Relaxed surfaces of AcW2Si2C (P4/mmm)

Miller indices refer to the conventional cell with roughly a = 4.3 Å, c = 5.7 Å. A slab's termination, or an adsorbate's site, needn't be the most stable one. Unless it was free, the lattice is the bulk crystal's, which may come from another functional.

A (001) slab with Ac beyond the crystal's formula (Ac3C2Si4W4), relaxed in r2SCAN:
13
Lattice="4.2621 0 0 0 4.2621 0 0 0 27.0446" pbc="T T F"
Ac 0 0 8.03
Si 2.131 2.131 9.174
C 0 0 10.605
W 2.131 0 10.727
W 0 2.131 10.727
Si 2.131 2.131 12.205
Ac 0 0 13.522
Si 2.131 2.131 14.84
W 2.131 0 16.318
W 0 2.131 16.318
C 0 0 16.439
Si 2.131 2.131 17.871
Ac 0 0 19.015

A (001) slab with Ac2Si2 beyond the crystal's formula (Ac6C4Si10W8), relaxed in r2SCAN:
28
Lattice="6.0276 0 0 0 6.0276 0 0 0 29.645" pbc="T T F"
Si 3.014 0 8.127
Ac 0 0 9.182
Ac 3.014 3.014 9.182
Si 3.014 0 10.482
Si 0 3.014 10.454
C 0 0 12.001
W 1.502 1.512 12.014
W 4.526 1.512 12.014
C 3.014 3.014 12.001
W 1.502 4.516 12.014
W 4.526 4.516 12.014
Si 3.014 0 13.515
Si 0 3.014 13.503
Ac 0 0 14.823
Ac 3.014 3.014 14.823
Si 3.014 0 16.13
Si 0 3.014 16.142
C 0 0 17.644
W 1.502 1.512 17.631
W 4.526 1.512 17.631
C 3.014 3.014 17.644
W 1.502 4.516 17.631
W 4.526 4.516 17.631
Si 3.014 0 19.163
Si 0 3.014 19.191
Ac 0 0 20.463
Ac 3.014 3.014 20.463
Si 3.014 0 21.518
